Relaxed point defects in Cu3PSe3S (Pmn21)

Each is one defect in a periodic cell, named by the atoms that it adds and removes. Nearby atoms may have rearranged, and its site needn't be the most stable one. Unless it was free, the lattice is the bulk crystal's, which may come from another functional.

One S vacancy (Cu24P8S7Se24, charge -2), loosely relaxed in r2SCAN:
63
Lattice="7.5868 6.5912 -6.2539 7.5868 -6.5912 -6.2539 -7.5868 6.5912 -6.2539" pbc="T T T"
P 7.589 5.424 -15.626
Cu 3.836 5.72 -15.587
Se 5.746 4.381 -14.829
Se 9.434 4.38 -14.828
S 3.816 7.796 -14.709
Cu 2.077 4.332 -12.6
P 3.806 7.738 -12.599
Cu 7.588 0.701 -12.514
P 3.78 1.331 -12.46
P 11.398 1.335 -12.46
Cu 1.879 11.149 -12.5
Cu 5.73 4.469 -12.432
Cu 9.447 4.468 -12.43
Se 5.837 2.148 -11.777
Se 9.337 2.147 -11.779
Se 1.542 2.256 -11.706
Se 3.748 5.636 -11.681
Se 1.993 8.815 -11.716
S 7.588 5.43 -11.538
S 0.002 11.851 -11.483
P -0.001 5.43 -9.658
P 7.589 -1.189 -9.425
Cu -1.911 2.133 -9.371
Cu 1.914 2.135 -9.373
Cu 5.623 2.078 -9.414
Cu 9.554 2.079 -9.416
P 7.588 5.414 -9.437
Cu 3.756 -0.87 -9.334
Cu -3.745 5.699 -9.277
Cu 3.747 5.697 -9.273
Cu -1.955 8.672 -9.315
Cu 1.957 8.674 -9.317
Se 5.72 -2.218 -8.671
Se 9.459 -2.22 -8.675
Se 7.589 0.917 -8.613
Se -1.798 4.417 -8.6
Se 1.799 4.415 -8.599
Se 5.74 4.383 -8.626
Se 9.437 4.383 -8.626
Se 0.002 7.469 -8.63
Se 0.003 0.907 -8.535
S 3.773 1.206 -8.452
S -3.779 7.773 -8.356
S 3.779 7.771 -8.357
Cu 7.591 -5.982 -6.271
Cu 5.535 -2.254 -6.338
P 3.786 1.143 -6.345
Cu 7.588 1.352 -6.322
Cu 0.003 0.924 -6.151
Cu -1.873 4.578 -6.241
Cu 1.875 4.58 -6.24
Cu 5.71 4.556 -6.244
Se -1.975 2.209 -5.503
Se 1.982 2.207 -5.505
Se 5.597 2.225 -5.459
Se -3.798 5.74 -5.46
Se 3.802 5.742 -5.46
Se 6.071 -4.325 -5.445
Se 3.848 -0.961 -5.43
S 0 5.293 -5.273
Cu -2.004 2.041 -3.114
Cu 2.003 2.039 -3.115
Se 0 0.905 -2.36

One Se vacancy (Cu24P8S8Se23, charge -2), loosely relaxed in r2SCAN:
63
Lattice="7.5868 6.5912 -6.2539 7.5868 -6.5912 -6.2539 -7.5868 6.5912 -6.2539" pbc="T T T"
P 7.584 5.629 -15.664
Cu 3.84 5.616 -15.592
Se 5.799 4.386 -14.881
Se 9.37 4.386 -14.879
S 3.842 7.7 -14.711
P 3.793 7.692 -12.581
Cu 1.887 11.183 -12.573
Cu 7.588 0.611 -12.5
P 3.776 1.375 -12.486
P 11.396 1.377 -12.485
Cu 5.811 4.445 -12.509
Cu 9.358 4.447 -12.508
Cu 1.749 4.412 -12.433
Cu 0.001 7.623 -12.41
Se 5.887 2.138 -11.785
Se 9.286 2.139 -11.785
Se 3.789 5.575 -11.762
Se 2.01 8.831 -11.787
Se 3.752 -0.808 -11.725
Se 11.418 -0.807 -11.725
Se 1.512 2.125 -11.687
S 7.584 5.447 -11.55
S -0.003 5.539 -11.54
S -0.006 11.62 -11.473
Cu -2.238 2.338 -9.488
Cu 2.237 2.341 -9.486
P 7.586 5.374 -9.453
P -0.003 5.491 -9.458
P 7.584 -1.191 -9.372
Cu 5.589 2.002 -9.425
Cu 9.589 2.006 -9.425
Cu -3.79 5.759 -9.377
Cu 3.787 5.756 -9.373
Cu -1.994 8.699 -9.394
Cu 1.991 8.699 -9.396
Cu 3.744 -0.978 -9.337
Se 5.724 4.348 -8.681
Se 9.45 4.35 -8.679
Se 5.738 -2.223 -8.584
Se 9.435 -2.22 -8.583
Se 7.589 0.905 -8.562
Se -1.842 4.467 -8.586
Se 1.839 4.468 -8.583
Se -0.001 7.55 -8.624
S 3.745 1.107 -8.461
S -3.804 7.796 -8.396
S 3.8 7.796 -8.396
Cu 7.586 -6.21 -6.261
P 3.791 1.101 -6.331
Cu 5.688 4.586 -6.319
Cu 5.833 -2.178 -6.182
Cu -1.906 4.68 -6.222
Cu 1.901 4.684 -6.22
Cu -0.001 1.06 -5.558
Se 3.795 -1.015 -5.51
Se 5.574 2.237 -5.531
Se -2.001 2.269 -5.543
Se 1.999 2.268 -5.546
Se 6.074 -4.463 -5.435
S -0.002 5.215 -5.229
Cu -1.955 2.078 -3.14
Cu 1.953 2.082 -3.144
Se 0 0.859 -2.34

One Cu vacancy (Cu23P8S8Se24, charge -1), loosely relaxed in r2SCAN:
63
Lattice="7.5868 6.5912 -6.2539 7.5868 -6.5912 -6.2539 -7.5868 6.5912 -6.2539" pbc="T T T"
P 7.587 5.424 -15.729
Cu 3.778 5.699 -15.587
Se 5.743 4.398 -14.871
Se 9.432 4.4 -14.869
S 3.801 7.775 -14.663
P 3.79 7.757 -12.559
Cu 7.586 0.859 -12.469
P 3.79 1.201 -12.534
P 11.38 1.199 -12.536
Cu 1.846 4.47 -12.489
Cu 5.756 4.504 -12.482
Cu 9.417 4.504 -12.48
Cu 1.804 11.106 -12.485
Cu -0.003 7.455 -12.444
Se 1.949 2.168 -11.801
Se 5.68 2.192 -11.749
Se 9.496 2.191 -11.749
Se 3.787 5.674 -11.718
Se 1.943 8.8 -11.748
S 0 5.378 -11.537
S 7.586 5.419 -11.537
S 0.001 12.052 -11.52
P 7.586 -1.162 -9.418
Cu -1.976 2.085 -9.428
Cu 1.976 2.087 -9.428
Cu 5.617 2.101 -9.356
Cu 9.554 2.104 -9.357
P -0.001 5.415 -9.43
P 7.588 5.489 -9.427
Cu -1.967 8.687 -9.359
Cu 1.965 8.69 -9.359
Cu 3.811 -0.89 -9.333
Cu -3.786 5.731 -9.314
Cu 3.789 5.731 -9.314
Se 5.752 -2.223 -8.629
Se 9.421 -2.224 -8.63
Se 0.001 0.931 -8.633
Se 7.586 0.928 -8.589
Se -1.844 4.381 -8.618
Se 1.844 4.381 -8.619
Se 5.749 4.405 -8.628
Se 9.427 4.405 -8.625
Se -0.001 7.507 -8.611
S 3.784 1.183 -8.406
S -3.796 7.802 -8.393
S 3.795 7.802 -8.394
P 3.793 1.166 -6.302
Cu 5.742 -2.124 -6.235
Cu -0.001 0.878 -6.25
Cu -1.839 4.503 -6.224
Cu 1.838 4.504 -6.224
Cu 5.784 4.517 -6.234
Se 5.63 -4.423 -5.547
Se 3.801 -0.92 -5.466
Se -1.941 2.191 -5.501
Se 1.939 2.192 -5.502
Se 5.643 2.212 -5.495
Se -3.79 5.684 -5.477
Se 3.79 5.683 -5.477
S 0 5.392 -5.27
Cu -1.913 2.036 -3.115
Cu 1.91 2.036 -3.115
Se -0.001 0.884 -2.232

One P vacancy (Cu24P7S8Se24, charge -5, atomic moments summing to 1.6 μB), relaxed in r2SCAN:
63
Lattice="7.5868 6.5912 -6.2539 7.5868 -6.5912 -6.2539 -7.5868 6.5912 -6.2539" pbc="T T T"
P 7.587 5.241 -15.575
Se 5.42 4.438 -14.853
Se 9.76 4.436 -14.853
S 3.825 7.915 -14.656
Cu 7.587 0.939 -12.577
P 3.756 1.132 -12.568
P 11.419 1.132 -12.566
Cu 1.727 4.648 -12.633
Cu 5.666 4.515 -12.481
Cu 9.508 4.517 -12.483
Cu 0.004 7.176 -12.466
P 3.799 7.755 -12.528
Cu 1.78 11.035 -12.471
Cu 0 0.936 -12.412
Se 1.96 2.276 -11.788
Se 5.612 2.17 -11.734
Se 9.564 2.171 -11.737
Se 3.744 5.684 -11.659
Se 1.938 8.745 -11.717
S 7.587 5.346 -11.564
S -0.002 12.031 -11.505
S 0.002 5.236 -11.443
P 7.586 -1.304 -9.418
Cu 3.793 -0.627 -9.41
Cu 11.385 -0.629 -9.408
Cu 5.651 2.01 -9.361
Cu 9.522 2.015 -9.364
Cu -1.892 2.19 -9.356
Cu 1.891 2.189 -9.357
P 7.588 5.433 -9.435
Cu -1.906 8.738 -9.279
Cu 1.907 8.738 -9.278
Cu -3.735 5.568 -9.222
Cu 3.738 5.567 -9.22
Se 5.489 -2.154 -8.697
Se 9.685 -2.153 -8.696
Se 0 0.865 -8.637
Se 7.588 0.863 -8.603
Se -1.804 4.419 -8.615
Se 1.805 4.419 -8.616
Se 5.752 4.378 -8.628
Se 9.425 4.379 -8.626
Se 0.001 7.55 -8.646
S 3.759 1.325 -8.4
S -3.781 7.705 -8.409
S 3.783 7.704 -8.408
Cu 5.866 -1.942 -6.38
P 3.789 1.162 -6.273
Cu -1.786 4.461 -6.296
Cu 1.787 4.463 -6.297
Cu 0 0.83 -6.248
Cu 5.805 4.442 -6.219
Se 5.628 -4.313 -5.534
Se -1.924 2.174 -5.458
Se 1.926 2.173 -5.457
Se 5.651 2.153 -5.463
Se -3.796 5.639 -5.493
Se 3.796 5.638 -5.492
Se 3.845 -0.909 -5.407
S 0 5.452 -5.297
Cu -1.995 2.112 -3.068
Cu 1.997 2.114 -3.068
Se 0.001 0.964 -2.336

One P vacancy (Cu24P7S8Se24, charge -3, atomic moments summing to 1.6 μB), relaxed in r2SCAN:
63
Lattice="7.5868 6.5912 -6.2539 7.5868 -6.5912 -6.2539 -7.5868 6.5912 -6.2539" pbc="T T T"
P 7.587 5.476 -15.651
Cu 3.841 5.703 -15.581
Se 5.761 4.388 -14.858
Se 9.415 4.388 -14.858
S 3.814 7.757 -14.66
Cu 7.588 0.942 -12.584
Cu 1.669 4.646 -12.617
P 3.76 1.158 -12.541
P 11.416 1.158 -12.542
Cu 5.733 4.495 -12.46
Cu 9.439 4.496 -12.46
P 3.8 7.736 -12.543
Cu 1.807 11.03 -12.466
Cu 0.003 0.952 -12.378
Se 1.958 2.303 -11.772
Se 5.627 2.178 -11.724
Se 9.549 2.178 -11.727
Se 3.753 5.654 -11.723
Se 1.935 8.726 -11.741
S 7.586 5.389 -11.511
S 0 12.027 -11.515
S 0.001 5.271 -11.371
P 7.588 -1.147 -9.495
P 7.588 5.41 -9.395
Cu 3.749 -0.889 -9.327
Cu 5.601 2.095 -9.335
Cu 9.574 2.096 -9.338
Cu -2.005 2.234 -9.342
Cu 2.004 2.235 -9.34
Cu -3.732 5.679 -9.279
Cu 3.734 5.679 -9.278
Cu -1.85 8.657 -9.309
Cu 1.85 8.659 -9.311
Se 5.728 -2.201 -8.703
Se 9.45 -2.2 -8.701
Se 7.588 0.939 -8.615
Se 0.001 1.004 -8.64
Se -1.87 4.444 -8.602
Se 1.872 4.445 -8.602
Se 5.705 4.411 -8.616
Se 9.471 4.411 -8.615
Se 0.001 7.416 -8.641
S 3.772 1.166 -8.407
S -3.769 7.796 -8.396
S 3.769 7.797 -8.398
Cu 5.92 -1.944 -6.365
Cu 7.582 0.553 -6.253
P 3.787 1.144 -6.29
Cu -1.836 4.503 -6.293
Cu 1.837 4.505 -6.294
Cu 0.002 0.859 -6.242
Cu 5.781 4.437 -6.212
Se 5.633 -4.288 -5.52
Se 3.834 -0.939 -5.47
Se 5.652 2.134 -5.484
Se -1.931 2.192 -5.488
Se 1.934 2.193 -5.489
Se -3.81 5.648 -5.46
Se 3.812 5.647 -5.459
S 0 5.445 -5.33
Cu -1.97 2.039 -3.109
Cu 1.974 2.044 -3.11
Se 0.003 0.912 -2.307

One P vacancy (Cu24P7S8Se24, charge -1), relaxed in r2SCAN:
63
Lattice="7.5868 6.5912 -6.2539 7.5868 -6.5912 -6.2539 -7.5868 6.5912 -6.2539" pbc="T T T"
P 7.587 5.471 -15.677
Cu 3.833 5.702 -15.572
Se 5.763 4.387 -14.866
Se 9.412 4.385 -14.866
S 3.823 7.769 -14.678
Cu 7.597 0.9 -12.552
P 3.763 1.169 -12.552
P 11.415 1.168 -12.553
Cu 1.577 4.691 -12.584
Cu 5.725 4.491 -12.46
Cu 9.449 4.49 -12.462
P 3.787 7.742 -12.545
Cu 1.806 11.03 -12.48
Cu 0.003 0.936 -12.401
Se 1.957 2.277 -11.763
Se 5.638 2.173 -11.746
Se 9.543 2.175 -11.745
Se 3.744 5.653 -11.729
Se 1.919 8.722 -11.745
S 7.588 5.399 -11.538
S -0.001 12.02 -11.535
S 0 5.321 -11.228
P 7.588 -1.153 -9.474
Cu 5.598 2.079 -9.355
Cu 9.576 2.08 -9.355
P 7.588 5.434 -9.422
Cu 3.759 -0.894 -9.316
Cu -2.002 2.271 -9.315
Cu 2.005 2.268 -9.316
Cu -3.763 5.647 -9.278
Cu 3.766 5.649 -9.275
Cu -1.836 8.653 -9.312
Cu 1.825 8.654 -9.308
Se 5.734 -2.197 -8.671
Se 9.445 -2.195 -8.672
Se 7.587 0.938 -8.629
Se 0.001 1.001 -8.648
Se 5.727 4.391 -8.63
Se 9.449 4.392 -8.628
Se -1.851 4.483 -8.59
Se 1.854 4.48 -8.592
Se -0.004 7.378 -8.616
S 3.766 1.175 -8.423
S -3.765 7.789 -8.42
S 3.761 7.79 -8.422
Cu 6.009 -1.9 -6.328
Cu 7.588 0.499 -6.267
P 3.8 1.15 -6.292
Cu -1.853 4.501 -6.27
Cu 1.852 4.511 -6.273
Cu 0.004 0.871 -6.249
Cu 5.781 4.437 -6.228
Se 5.632 -4.313 -5.51
Se 3.842 -0.939 -5.476
Se 5.671 2.129 -5.495
Se -1.942 2.186 -5.497
Se 1.945 2.188 -5.498
Se -3.825 5.657 -5.468
Se 3.826 5.657 -5.469
S -0.002 5.412 -5.31
Cu -1.985 2.055 -3.118
Cu 1.984 2.057 -3.12
Se 0.001 0.931 -2.332

One P vacancy (Cu24P7S8Se24, charge -4, atomic moments summing to 0.8 μB), loosely relaxed in r2SCAN:
63
Lattice="7.5868 6.5912 -6.2539 7.5868 -6.5912 -6.2539 -7.5868 6.5912 -6.2539" pbc="T T T"
P 7.582 5.411 -15.628
Cu 3.812 5.745 -15.633
Se 5.655 4.435 -14.823
Se 9.517 4.442 -14.821
S 3.81 7.763 -14.654
Cu 7.586 0.963 -12.63
Cu 1.684 4.594 -12.631
P 3.756 1.15 -12.543
P 11.417 1.153 -12.537
Cu 0 7.183 -12.505
P 3.791 7.759 -12.535
Cu 1.781 11.032 -12.488
Cu 0 0.937 -12.395
Cu 5.696 4.488 -12.439
Cu 9.495 4.493 -12.439
Se 1.948 2.283 -11.759
Se 5.615 2.174 -11.718
Se 9.556 2.174 -11.72
Se 3.731 5.679 -11.703
Se 1.93 8.744 -11.699
S 7.595 5.361 -11.52
S -0.005 12.023 -11.523
S 0.015 5.285 -11.41
P 7.587 -1.149 -9.51
Cu 3.774 -0.844 -9.381
P 7.587 5.393 -9.404
Cu 5.59 2.106 -9.329
Cu 9.577 2.097 -9.33
Cu -1.972 2.202 -9.327
Cu 1.966 2.198 -9.323
Cu -3.663 5.65 -9.278
Cu 3.664 5.662 -9.271
Cu -1.854 8.738 -9.264
Cu 1.846 8.751 -9.263
Se 5.71 -2.183 -8.722
Se 9.466 -2.183 -8.711
Se 0 7.431 -8.693
Se 7.582 0.943 -8.612
Se -0.004 0.956 -8.641
Se -1.792 4.418 -8.63
Se 1.806 4.414 -8.619
Se 5.677 4.415 -8.628
Se 9.494 4.41 -8.628
S 3.775 1.173 -8.399
S -3.771 7.769 -8.387
S 3.765 7.777 -8.382
Cu 5.961 -1.994 -6.4
P 3.794 1.158 -6.282
Cu -1.81 4.493 -6.314
Cu 1.798 4.473 -6.301
Cu 0.001 0.833 -6.244
Cu 5.799 4.439 -6.233
Se 5.643 -4.303 -5.513
Se 3.873 -0.919 -5.452
Se -1.922 2.18 -5.469
Se 1.925 2.168 -5.463
Se -3.802 5.635 -5.486
Se 3.795 5.634 -5.487
Se 5.65 2.151 -5.448
S -0.003 5.475 -5.346
Cu -1.971 2.059 -3.083
Cu 1.967 2.06 -3.079
Se -0.003 0.903 -2.312

One P vacancy (Cu24P7S8Se24, charge -6, atomic moments summing to 0.8 μB), loosely relaxed in r2SCAN:
63
Lattice="7.5868 6.5912 -6.2539 7.5868 -6.5912 -6.2539 -7.5868 6.5912 -6.2539" pbc="T T T"
P 7.587 5.199 -15.551
Se 5.382 4.449 -14.858
Se 9.799 4.451 -14.857
S 3.831 7.962 -14.646
Cu 1.752 4.662 -12.67
Cu 7.585 0.956 -12.588
P 3.76 1.126 -12.569
P 11.415 1.125 -12.568
Cu 5.659 4.522 -12.494
Cu 9.517 4.521 -12.494
Cu 0.008 7.161 -12.451
P 3.793 7.742 -12.523
Cu 1.781 11.025 -12.457
Cu 0 0.95 -12.365
Se 1.971 2.289 -11.793
Se 5.616 2.165 -11.734
Se 9.56 2.163 -11.737
Se 1.934 8.737 -11.697
S 7.588 5.319 -11.611
Se 3.745 5.667 -11.635
S 0 5.186 -11.494
S -0.002 12.028 -11.483
P 7.587 -1.329 -9.421
Cu 3.766 -0.56 -9.419
Cu 11.412 -0.566 -9.418
Cu 5.649 1.991 -9.364
Cu 9.52 2 -9.367
Cu -1.868 2.181 -9.361
Cu 1.863 2.184 -9.367
P 7.586 5.464 -9.446
Cu -1.913 8.744 -9.274
Cu 1.917 8.748 -9.271
Cu -3.751 5.532 -9.195
Cu 3.754 5.532 -9.193
Se 5.441 -2.125 -8.724
Se 9.734 -2.126 -8.722
Se 0.003 7.581 -8.659
Se 0 0.836 -8.646
Se 7.587 0.851 -8.598
Se -1.782 4.411 -8.634
Se 1.782 4.412 -8.633
Se 5.778 4.364 -8.617
Se 9.397 4.368 -8.616
S 3.749 1.376 -8.391
S -3.778 7.691 -8.409
S 3.78 7.691 -8.409
Cu 5.838 -1.931 -6.419
Cu 0.001 0.82 -6.252
P 3.795 1.151 -6.267
Cu -1.778 4.456 -6.318
Cu 1.779 4.456 -6.317
Cu 5.804 4.43 -6.203
Se 5.618 -4.302 -5.535
Se -1.927 2.164 -5.451
Se 1.929 2.162 -5.451
Se -3.792 5.635 -5.495
Se 3.793 5.633 -5.494
Se 3.844 -0.925 -5.382
Se 5.659 2.142 -5.443
S -0.001 5.447 -5.302
Cu -1.997 2.12 -3.058
Cu 1.998 2.121 -3.057
Se 0.001 1.035 -2.271

One P vacancy (Cu24P7S8Se24, charge -2, atomic moments summing to 0.8 μB), relaxed in r2SCAN:
63
Lattice="7.5868 6.5912 -6.2539 7.5868 -6.5912 -6.2539 -7.5868 6.5912 -6.2539" pbc="T T T"
P 7.588 5.475 -15.659
Cu 3.842 5.706 -15.583
Se 5.761 4.398 -14.857
Se 9.418 4.398 -14.858
S 3.811 7.759 -14.665
Cu 7.59 0.935 -12.554
Cu 1.585 4.688 -12.62
P 3.764 1.163 -12.545
P 11.412 1.161 -12.546
Cu 5.716 4.501 -12.453
Cu 9.454 4.5 -12.455
Cu -0.001 7.084 -12.505
P 3.789 7.741 -12.543
Cu 1.806 11.038 -12.472
Cu 0.003 0.949 -12.382
Se 1.961 2.289 -11.766
Se 1.923 8.729 -11.75
Se 5.628 2.179 -11.724
Se 9.55 2.179 -11.726
Se 3.73 5.653 -11.724
S 7.586 5.388 -11.527
S 0 12.025 -11.523
S 0 5.276 -11.26
P 7.588 -1.158 -9.492
P 7.587 5.426 -9.412
Cu 3.753 -0.887 -9.329
Cu 5.608 2.089 -9.334
Cu 9.568 2.09 -9.337
Cu -2.008 2.242 -9.319
Cu 2.009 2.244 -9.32
Cu -3.755 5.655 -9.283
Cu 3.755 5.656 -9.282
Cu -1.85 8.669 -9.323
Cu 1.848 8.67 -9.321
Se 5.728 -2.203 -8.692
Se 9.451 -2.203 -8.696
Se 7.589 0.928 -8.613
Se 0.001 0.999 -8.645
Se 5.716 4.405 -8.621
Se 9.459 4.405 -8.62
Se -1.859 4.457 -8.613
Se 1.857 4.459 -8.614
Se 0 7.439 -8.616
S 3.775 1.168 -8.412
S -3.758 7.786 -8.408
S 3.759 7.787 -8.409
Cu 5.996 -1.907 -6.358
P 3.801 1.149 -6.291
Cu -1.839 4.505 -6.3
Cu 1.837 4.504 -6.301
Cu 0.001 0.858 -6.247
Cu 5.782 4.445 -6.219
Se 5.629 -4.305 -5.511
Se 3.852 -0.939 -5.471
Se 5.669 2.136 -5.496
Se -1.939 2.183 -5.494
Se 1.942 2.179 -5.494
Se -3.809 5.648 -5.468
Se 3.809 5.645 -5.469
S 0 5.427 -5.327
Cu -1.983 2.039 -3.115
Cu 1.986 2.038 -3.115
Se 0.001 0.922 -2.314

One interstitial S atom (Cu24P8S9Se24, charge -2), loosely relaxed in r2SCAN:
65
Lattice="7.5868 6.5912 -6.2539 7.5868 -6.5912 -6.2539 -7.5868 6.5912 -6.2539" pbc="T T T"
P 7.616 5.417 -15.747
Cu 3.814 5.7 -15.445
Se 9.485 4.451 -14.892
Se 5.821 4.355 -14.809
S 3.786 7.805 -14.581
S 3.808 3.511 -13.229
P 3.791 1.419 -12.671
Cu 7.733 0.798 -12.505
P 11.378 1.202 -12.519
Cu 9.352 4.554 -12.509
Cu 1.882 11.2 -12.544
Cu 0.01 7.525 -12.4
P 3.789 7.915 -12.449
Cu 5.813 4.201 -12.319
Cu 1.806 4.267 -12.338
Se 9.529 2.227 -11.738
Se 1.915 8.939 -11.734
Se 11.375 -0.885 -11.626
Se 5.845 1.914 -11.589
Se 1.734 1.954 -11.606
Se 3.793 5.932 -11.615
S -0.01 11.92 -11.606
S 0.064 5.434 -11.532
S 7.516 5.433 -11.534
P 7.562 -1.183 -9.495
Cu 3.79 -0.826 -9.449
Cu -1.988 2.051 -9.362
Cu 9.559 2.057 -9.359
P 0.021 5.446 -9.426
P 7.557 5.446 -9.428
Cu -2.057 8.654 -9.377
Cu 1.916 2.031 -9.266
Cu 5.666 2.036 -9.255
Cu 3.789 5.763 -9.26
Cu 1.964 8.743 -9.349
Se 9.379 -2.235 -8.556
Se 5.69 -2.142 -8.639
Se -0.049 0.907 -8.552
Se -1.794 4.353 -8.641
Se 1.874 4.396 -8.619
Se 5.707 4.396 -8.623
Se 9.372 4.353 -8.644
Se -0.004 7.54 -8.619
Se 7.631 0.897 -8.549
S -3.794 7.505 -8.514
S 3.79 1.189 -8.393
S 3.792 7.825 -8.364
Cu 5.824 -2.049 -6.255
P 3.79 1.135 -6.299
Cu -1.898 4.6 -6.282
Cu 7.459 -5.81 -6.245
Cu -0.011 0.931 -6.151
Cu 1.887 4.524 -6.24
Cu 5.682 4.534 -6.247
Se -3.803 5.763 -5.562
Se 5.647 -4.376 -5.487
Se 3.796 -0.981 -5.516
Se 1.965 2.204 -5.486
Se 5.616 2.207 -5.49
Se -1.915 2.342 -5.475
S -0.002 5.34 -5.352
Cu 3.789 -1.097 -3.143
Cu -1.961 2.146 -3.088
Cu 2.056 2.062 -3.118
Se 0.005 0.946 -2.365

One interstitial S atom (Cu24P8S9Se24, charge -1, atomic moments summing to 0.8 μB), loosely relaxed in r2SCAN:
65
Lattice="7.5868 6.5912 -6.2539 7.5868 -6.5912 -6.2539 -7.5868 6.5912 -6.2539" pbc="T T T"
P 7.625 5.425 -15.72
Cu 3.797 5.743 -15.479
Se 5.809 4.387 -14.86
Se 9.477 4.43 -14.889
S 3.79 7.831 -14.59
S 3.797 3.505 -13.093
P 3.793 1.403 -12.643
Cu 7.755 0.755 -12.499
P 11.378 1.195 -12.519
Cu 9.364 4.54 -12.509
P 3.79 7.936 -12.464
Cu 1.886 11.197 -12.53
Cu 5.8 4.244 -12.371
Cu 1.809 4.266 -12.351
Cu 0.018 7.516 -12.408
Se 9.53 2.218 -11.743
Se 1.914 8.936 -11.735
Se 11.374 -0.898 -11.649
Se 1.703 1.937 -11.623
Se 5.884 1.927 -11.62
Se 3.793 5.943 -11.626
S -0.011 11.914 -11.565
S 0.057 5.426 -11.54
S 7.528 5.422 -11.543
P 7.55 -1.172 -9.464
Cu 3.795 -0.839 -9.418
Cu -1.98 2.069 -9.363
Cu 9.56 2.074 -9.363
P 0.027 5.434 -9.422
P 7.557 5.434 -9.425
Cu -2.048 8.665 -9.38
Cu 1.957 8.716 -9.351
Cu 1.918 2.042 -9.28
Cu 5.669 2.038 -9.278
Cu 3.792 5.762 -9.265
Se 5.698 -2.165 -8.636
Se 9.37 -2.205 -8.597
Se -0.047 0.905 -8.556
Se 7.634 0.9 -8.555
Se -1.797 4.362 -8.64
Se 1.878 4.394 -8.623
Se 5.708 4.392 -8.628
Se 9.382 4.364 -8.64
Se -0.007 7.524 -8.62
S -3.792 7.549 -8.494
S 3.792 1.189 -8.395
S 3.792 7.824 -8.364
Cu 5.813 -2.056 -6.254
P 3.792 1.134 -6.301
Cu -1.901 4.601 -6.276
Cu 7.422 -5.833 -6.244
Cu -0.022 0.922 -6.155
Cu 1.872 4.521 -6.243
Cu 5.702 4.526 -6.247
Se 5.641 -4.376 -5.487
Se 3.795 -0.976 -5.508
Se 1.961 2.197 -5.497
Se 5.624 2.202 -5.499
Se -1.916 2.341 -5.48
Se -3.799 5.762 -5.537
S -0.001 5.319 -5.308
Cu 3.794 -1.057 -3.127
Cu -1.958 2.119 -3.095
Cu 2.05 2.076 -3.123
Se 0.009 0.933 -2.366

One interstitial Se atom (Cu24P8S8Se25, charge -2), relaxed in r2SCAN:
65
Lattice="7.5868 6.5912 -6.2539 7.5868 -6.5912 -6.2539 -7.5868 6.5912 -6.2539" pbc="T T T"
P 7.569 5.411 -15.64
Cu 3.794 5.757 -15.568
Se 9.437 4.407 -14.85
Se 5.71 4.417 -14.831
S 3.791 7.839 -14.686
Cu 7.878 0.468 -12.563
P 3.789 1.469 -12.579
P 3.787 7.755 -12.573
P 11.381 1.272 -12.511
Cu 9.35 4.464 -12.483
Cu 1.984 11.198 -12.476
Cu 1.691 4.404 -12.446
Cu 5.899 4.402 -12.448
Cu -0.027 7.597 -12.393
Se 1.36 2.084 -11.903
Se 6.261 2.092 -11.889
Se 9.408 2.156 -11.762
Se 3.792 5.62 -11.808
Se 1.971 8.853 -11.765
Se 3.792 -0.7 -11.663
S -0.032 5.516 -11.506
S 7.618 5.526 -11.507
S 0.044 11.768 -11.479
Se 3.807 2.944 -10.543
Cu 1.84 2.089 -9.539
Cu 5.755 2.085 -9.535
P 7.601 -1.181 -9.386
Cu -1.933 2.089 -9.376
Cu 9.518 2.094 -9.383
P -0.067 5.486 -9.405
P 7.653 5.491 -9.408
Cu -3.801 5.626 -9.353
Cu 3.798 5.694 -9.388
Cu -2.022 8.729 -9.382
Cu 2.02 8.722 -9.38
Cu 3.79 -0.789 -9.286
Se 5.735 -2.186 -8.595
Se 9.463 -2.174 -8.579
Se -1.884 4.392 -8.603
Se 9.468 4.392 -8.597
Se 1.766 4.455 -8.616
Se 5.826 4.456 -8.613
Se 0 7.571 -8.617
S -3.801 7.685 -8.561
Se 0.012 0.929 -8.548
Se 7.578 0.927 -8.545
S 3.793 7.74 -8.393
S 3.793 1.199 -8.229
Cu 7.308 -6.105 -6.315
Cu 5.739 4.646 -6.258
Cu 1.842 4.672 -6.266
Cu 5.819 -2.131 -6.227
P 3.787 1.048 -6.175
Cu -1.994 4.599 -6.231
Cu 0.016 1.017 -6.143
Se 5.761 -4.439 -5.506
Se 5.603 2.246 -5.495
Se -1.982 2.262 -5.51
Se 1.978 2.256 -5.501
Se 3.791 -1.101 -5.437
Se 3.795 5.732 -5.448
S -0.054 5.162 -5.223
Cu -2.023 2.13 -3.126
Cu 2.015 2.143 -3.132
Se -0.002 0.987 -2.368
